Relaxed surfaces of Ta3GaN (Cmcm)

Miller indices refer to the conventional cell with roughly a = 3.3 Å, b = 10.7 Å, c = 8.4 Å. A slab's termination, or an adsorbate's site, needn't be the most stable one. Unless it was free, the lattice is the bulk crystal's, which may come from another functional.

A (130) slab (8 Ga, 8 N and 24 Ta atoms), relaxed in RPBE:
40
Lattice="7.2792 0 0 0 8.3855 0 0 0 23.2547" pbc="T T F"
Ga 2.062 6.289 7.262
N 5.074 0.033 7.9
Ga 0.86 2.096 7.907
N 5.074 4.16 7.9
Ta 7.166 4.668 7.94
Ta 4.732 6.289 7.945
Ta 7.166 7.911 7.94
Ta 2.992 0.437 8.31
Ta 2.992 3.756 8.31
Ta 5.471 2.096 8.398
Ga 7.036 6.289 9.956
Ta 2.424 6.289 10.062
Ta 4.951 4.586 10.25
Ta 4.951 7.992 10.25
N 2.803 4.2 10.452
N 2.803 8.379 10.452
Ta 0.666 0.435 10.572
Ta 0.666 3.757 10.572
Ta 3.197 2.096 10.714
Ga 5.884 2.096 10.966
Ga 4.85 6.289 12.289
Ta 0.257 6.289 12.541
Ta 2.788 4.628 12.683
Ta 2.788 7.95 12.683
N 0.651 0.007 12.803
N 0.651 4.186 12.803
Ta 5.782 0.393 13.004
Ta 5.782 3.799 13.004
Ta 1.03 2.096 13.192
Ga 3.697 2.096 13.298
Ta 0.462 4.63 14.945
Ta 5.262 6.289 14.857
Ta 0.462 7.949 14.945
Ta 3.567 0.475 15.315
Ta 6.001 2.096 15.31
Ta 3.567 3.718 15.315
Ga 2.594 6.289 15.348
N 5.659 4.225 15.355
N 5.659 8.353 15.355
Ga 1.392 2.096 15.993

A (130) slab with H added as an adsorbate (8 Ga, 1 H, 8 N and 24 Ta atoms), relaxed in RPBE with the first 21 atoms held:
41
Lattice="7.2792 0 0 0 8.3855 0 0 0 23.2547" pbc="T T F"
Ga 2.062 6.289 6.012
N 5.074 0.033 6.65
N 5.074 4.16 6.65
Ga 0.86 2.096 6.657
Ta 7.166 4.668 6.69
Ta 4.732 6.289 6.695
Ta 7.166 7.911 6.69
Ta 2.992 0.437 7.06
Ta 5.471 2.096 7.148
Ta 2.992 3.756 7.06
Ga 7.036 6.289 8.706
Ta 2.424 6.289 8.812
Ta 4.951 4.586 9
Ta 4.951 7.992 9
N 2.803 4.2 9.202
N 2.803 8.379 9.202
Ta 0.666 0.435 9.322
Ta 0.666 3.757 9.322
Ta 3.197 2.096 9.464
Ga 5.884 2.096 9.716
Ga 4.85 6.289 11.039
Ta 0.261 6.289 11.296
Ta 2.784 4.627 11.432
Ta 2.784 7.951 11.433
N 0.64 0.008 11.555
N 0.64 4.185 11.555
Ta 5.769 0.407 11.766
Ta 5.769 3.787 11.766
Ta 1.019 2.097 11.936
Ga 3.678 2.097 12.054
Ta 5.236 6.29 13.591
Ta 0.454 4.611 13.696
Ta 0.455 7.969 13.697
Ta 3.545 0.453 14.079
Ta 5.968 2.097 14.087
Ta 3.546 3.741 14.079
N 5.656 4.245 14.094
Ga 2.568 6.29 14.053
N 5.655 8.334 14.093
Ga 1.331 2.097 14.733
H 4.209 2.097 15.064

A (130) slab with OH added as an adsorbate (8 Ga, 1 H, 8 N, 1 O and 24 Ta atoms), relaxed in RPBE with the first 21 atoms held:
42
Lattice="7.2792 0 0 0 8.3855 0 0 0 23.2547" pbc="T T F"
Ga 2.062 6.289 6.012
N 5.074 0.033 6.65
N 5.074 4.16 6.65
Ga 0.86 2.096 6.657
Ta 7.166 4.668 6.69
Ta 4.732 6.289 6.695
Ta 7.166 7.911 6.69
Ta 2.992 0.437 7.06
Ta 5.471 2.096 7.148
Ta 2.992 3.756 7.06
Ga 7.036 6.289 8.706
Ta 2.424 6.289 8.812
Ta 4.951 4.586 9
Ta 4.951 7.992 9
N 2.803 4.2 9.202
N 2.803 8.379 9.202
Ta 0.666 0.435 9.322
Ta 0.666 3.757 9.322
Ta 3.197 2.096 9.464
Ga 5.884 2.096 9.716
Ga 4.85 6.289 11.039
Ta 0.261 6.289 11.293
Ta 2.781 4.626 11.425
Ta 2.78 7.952 11.424
N 0.634 0.009 11.554
N 0.634 4.183 11.554
Ta 5.76 0.408 11.761
Ta 5.76 3.785 11.761
Ta 1.009 2.096 11.928
Ga 3.67 2.096 12.078
Ta 5.237 6.289 13.584
Ta 0.473 4.602 13.694
Ta 0.472 7.975 13.693
Ga 2.579 6.289 14.031
Ta 3.54 0.45 14.111
Ta 5.974 2.096 14.077
Ta 3.541 3.744 14.112
N 5.665 4.254 14.083
N 5.664 8.325 14.083
Ga 1.294 2.096 14.727
O 4.347 2.096 15.54
H 4.265 2.096 16.506

A (130) slab with OH added as an adsorbate (8 Ga, 1 H, 8 N, 1 O and 24 Ta atoms), relaxed in RPBE with the first 21 atoms held:
42
Lattice="7.2792 0 0 0 8.3855 0 0 0 23.2547" pbc="T T F"
Ga 2.062 6.289 6.012
N 5.074 0.033 6.65
N 5.074 4.16 6.65
Ga 0.86 2.096 6.657
Ta 7.166 4.668 6.69
Ta 4.732 6.289 6.695
Ta 7.166 7.911 6.69
Ta 2.992 0.437 7.06
Ta 5.471 2.096 7.148
Ta 2.992 3.756 7.06
Ga 7.036 6.289 8.706
Ta 2.424 6.289 8.812
Ta 4.951 4.586 9
Ta 4.951 7.992 9
N 2.803 4.2 9.202
N 2.803 8.379 9.202
Ta 0.666 0.435 9.322
Ta 0.666 3.757 9.322
Ta 3.197 2.096 9.464
Ga 5.884 2.096 9.716
Ga 4.85 6.289 11.039
Ta 0.248 6.289 11.31
Ta 2.775 4.625 11.426
Ta 2.775 7.953 11.426
N 0.643 0.006 11.562
N 0.643 4.187 11.562
Ta 5.783 0.406 11.757
Ta 5.783 3.787 11.757
Ta 1.018 2.096 11.956
Ga 3.681 2.096 12.031
Ta 5.285 6.289 13.648
Ta 0.47 4.621 13.725
Ta 0.47 7.957 13.725
N 5.608 0.026 14.047
Ta 3.529 0.48 14.045
Ta 3.529 3.713 14.045
N 5.608 4.167 14.047
Ga 2.647 6.289 13.99
Ta 6.028 2.096 14.109
Ga 1.36 2.097 14.803
O 7.003 6.289 15.099
H 6.989 6.29 16.07

A (130) slab with H added as an adsorbate (8 Ga, 1 H, 8 N and 24 Ta atoms), relaxed in RPBE with the first 20 atoms held:
41
Lattice="7.2792 0 0 0 8.3855 0 0 0 23.2547" pbc="T T F"
Ga 2.062 6.289 6.012
N 5.074 0.033 6.649
N 5.074 4.16 6.649
Ga 0.86 2.096 6.657
Ta 7.166 4.668 6.69
Ta 4.733 6.289 6.695
Ta 7.166 7.911 6.69
Ta 2.992 0.437 7.06
Ta 5.471 2.096 7.148
Ta 2.992 3.756 7.06
Ga 7.036 6.289 8.706
Ta 2.424 6.289 8.813
Ta 4.951 4.586 9.001
Ta 4.951 7.992 9.001
N 2.804 4.2 9.202
N 2.804 8.379 9.202
Ta 0.666 0.435 9.322
Ta 0.666 3.757 9.322
Ta 3.197 2.096 9.464
Ga 5.884 2.096 9.716
Ga 4.832 6.289 11.059
Ta 0.234 6.289 11.285
Ta 2.766 4.626 11.429
Ta 2.766 7.953 11.429
N 0.634 4.195 11.569
N 0.634 8.384 11.569
Ta 5.77 0.403 11.759
Ta 5.77 3.789 11.759
Ta 1.005 2.096 11.939
Ga 3.67 2.096 12.039
Ta 5.272 6.289 13.64
Ta 0.456 4.648 13.713
Ta 0.456 7.93 13.713
Ta 3.531 0.471 14.049
Ta 3.531 3.722 14.049
N 5.609 0.013 14.073
Ta 6.01 2.096 14.083
N 5.609 4.179 14.073
Ga 2.611 6.289 14.089
H 7.053 6.289 14.674
Ga 1.364 2.096 14.76

A (130) slab with N added as an adsorbate (8 Ga, 9 N and 24 Ta atoms), relaxed in RPBE with the first 20 atoms held:
41
Lattice="7.2792 0 0 0 8.3855 0 0 0 23.2547" pbc="T T F"
Ga 2.062 6.289 6.012
N 5.074 0.033 6.649
N 5.074 4.16 6.649
Ga 0.86 2.096 6.657
Ta 7.166 4.668 6.69
Ta 4.733 6.289 6.695
Ta 7.166 7.911 6.69
Ta 2.992 0.437 7.06
Ta 5.471 2.096 7.148
Ta 2.992 3.756 7.06
Ga 7.036 6.289 8.706
Ta 2.424 6.289 8.813
Ta 4.951 4.586 9.001
Ta 4.951 7.992 9.001
N 2.804 4.2 9.202
N 2.804 8.379 9.202
Ta 0.666 0.435 9.322
Ta 0.666 3.757 9.322
Ta 3.197 2.096 9.464
Ga 5.884 2.096 9.716
Ga 4.87 6.289 11.037
Ta 0.273 6.289 11.283
Ta 2.796 4.636 11.396
Ta 2.795 7.942 11.396
N 0.652 0.012 11.566
N 0.652 4.181 11.566
Ta 5.775 0.417 11.778
Ta 5.775 3.776 11.778
Ta 1.027 2.096 11.967
Ga 3.666 2.096 12.032
Ta 5.342 6.289 13.593
Ta 0.586 4.61 13.702
Ta 0.586 7.969 13.702
N 5.788 4.261 14.043
N 5.788 8.318 14.043
Ta 3.635 0.488 14.1
Ta 3.635 3.705 14.1
Ga 2.69 6.289 14.129
Ta 6.076 2.096 14.191
Ga 1.365 2.096 14.757
N 4.31 2.096 15.176

A (130) slab with N added as an adsorbate (8 Ga, 9 N and 24 Ta atoms), relaxed in RPBE with the first 20 atoms held:
41
Lattice="7.2792 0 0 0 8.3855 0 0 0 23.2547" pbc="T T F"
Ga 2.062 6.289 6.012
N 5.074 0.033 6.649
N 5.074 4.16 6.649
Ga 0.86 2.096 6.657
Ta 7.166 4.668 6.69
Ta 4.733 6.289 6.695
Ta 7.166 7.911 6.69
Ta 2.992 0.437 7.06
Ta 5.471 2.096 7.148
Ta 2.992 3.756 7.06
Ga 7.036 6.289 8.706
Ta 2.424 6.289 8.813
Ta 4.951 4.586 9.001
Ta 4.951 7.992 9.001
N 2.804 4.2 9.202
N 2.804 8.379 9.202
Ta 0.666 0.435 9.322
Ta 0.666 3.757 9.322
Ta 3.197 2.096 9.464
Ga 5.884 2.096 9.716
Ga 4.845 6.289 11.084
Ta 0.252 6.289 11.293
Ta 2.772 4.616 11.434
Ta 2.772 7.963 11.434
N 0.655 0.01 11.556
N 0.655 4.183 11.556
Ta 5.804 0.4 11.764
Ta 5.804 3.793 11.764
Ta 1.019 2.097 11.946
Ga 3.69 2.097 12.034
Ta 5.364 6.29 13.701
Ta 0.501 4.677 13.801
Ta 0.502 7.901 13.8
Ga 2.719 6.289 14.02
N 5.613 0.064 14.065
Ta 3.553 0.476 14.052
Ta 6.075 2.096 14.118
Ta 3.554 3.718 14.052
N 5.613 4.129 14.065
Ga 1.409 2.096 14.787
N 7.111 6.289 14.827

A (130) slab (10 Ga, 10 N and 30 Ta atoms), relaxed in r2SCAN:
50
Lattice="7.2032 0 0 0 8.2671 0 0 0 25.5737" pbc="T T F"
Ga 2.013 6.2 7.269
N 4.97 0.033 7.923
Ga 0.796 2.067 7.9
N 4.97 4.101 7.923
Ta 7.058 4.606 7.92
Ta 4.634 6.2 7.931
Ta 7.058 7.794 7.92
Ta 2.899 0.447 8.29
Ta 2.899 3.686 8.29
Ta 5.385 2.067 8.431
Ga 6.891 6.2 9.921
Ta 2.313 6.2 10.022
Ta 4.852 4.529 10.234
Ta 4.852 7.872 10.234
N 2.699 0.008 10.382
N 2.699 4.126 10.382
Ta 0.558 0.451 10.491
Ta 0.558 3.682 10.491
Ta 3.115 2.067 10.713
Ga 5.747 2.067 10.986
Ga 4.725 6.2 12.27
Ta 2.635 4.542 12.544
Ta 0.159 6.2 12.474
Ta 2.635 7.858 12.544
N 0.516 0 12.787
N 0.516 4.134 12.787
Ta 5.599 0.409 13.03
Ta 5.599 3.725 13.03
Ta 0.872 2.067 13.1
Ga 3.509 2.067 13.304
Ga 2.487 6.2 14.588
Ta 5.119 6.2 14.861
Ta 0.473 4.585 15.083
Ta 0.473 7.816 15.083
N 5.535 4.141 15.192
N 5.535 8.259 15.192
Ta 3.382 0.395 15.34
Ta 3.382 3.738 15.34
Ta 5.921 2.067 15.552
Ga 1.343 2.067 15.653
Ta 2.849 6.2 17.143
Ta 5.336 4.581 17.283
Ta 5.336 7.82 17.283
Ta 3.601 2.067 17.643
Ta 1.177 0.473 17.653
Ta 1.177 3.661 17.653
N 3.264 4.166 17.651
Ga 0.235 6.2 17.673
N 3.264 8.234 17.651
Ga 6.222 2.067 18.305

A (131) slab (10 Ga, 10 N and 30 Ta atoms), relaxed in r2SCAN with the first 20 atoms held:
50
Lattice="7.2032 0 0 2.2292 8.607 0 0 0 25.8365" pbc="T T F"
Ta 8.078 7.834 10.977
Ta 7.651 1.768 11.133
N 5.49 1.305 11.231
Ga 3.504 7.774 11.182
Ta 3.328 0.842 11.33
Ga 2.501 3.442 11.281
Ta 5.131 3.383 11.486
Ta 7.651 4.936 12.051
N 5.49 5.275 12.381
Ta 3.328 5.614 12.712
Ta 5.848 7.167 13.277
Ta 5.421 1.102 13.433
N 3.26 0.638 13.532
Ga 8.478 7.108 13.482
Ta 1.099 0.175 13.63
Ga 7.475 2.776 13.581
Ta 2.901 2.716 13.786
Ta 5.421 4.27 14.351
N 3.26 4.609 14.682
Ta 8.302 4.948 15.012
Ta 4.655 6.3 7.729
N 2.707 6.747 7.849
Ga 3.538 0.025 8.224
Ta 7.933 7.094 8.314
Ga 4.764 3.919 8.739
N 7.694 2.004 8.825
Ta 3.18 8.571 8.792
Ta 2.579 2.402 8.973
Ta 5.639 1.413 9.096
Ta 7.346 4.004 9.266
Ta 2.648 5.495 9.644
N 7.678 5.947 10.089
Ta 5.53 6.308 10.269
Ta 3.63 6.484 15.61
Ga 6.252 6.455 15.747
Ta 3.178 0.466 15.8
Ga 5.222 2.162 15.794
N 3.25 8.598 15.785
Ta 8.282 8.181 15.885
Ta 0.681 2.118 16.24
Ta 3.181 3.573 16.714
N 1.034 3.969 17.075
Ta 6.114 4.31 17.202
Ta 8.527 5.925 17.65
Ta 3.07 8.254 17.865
Ta 5.394 1.307 18.117
Ta 6.057 7.461 18.089
Ga 3.963 5.702 18.298
N 8.171 7.937 18.255
Ga 2.783 1.378 18.42
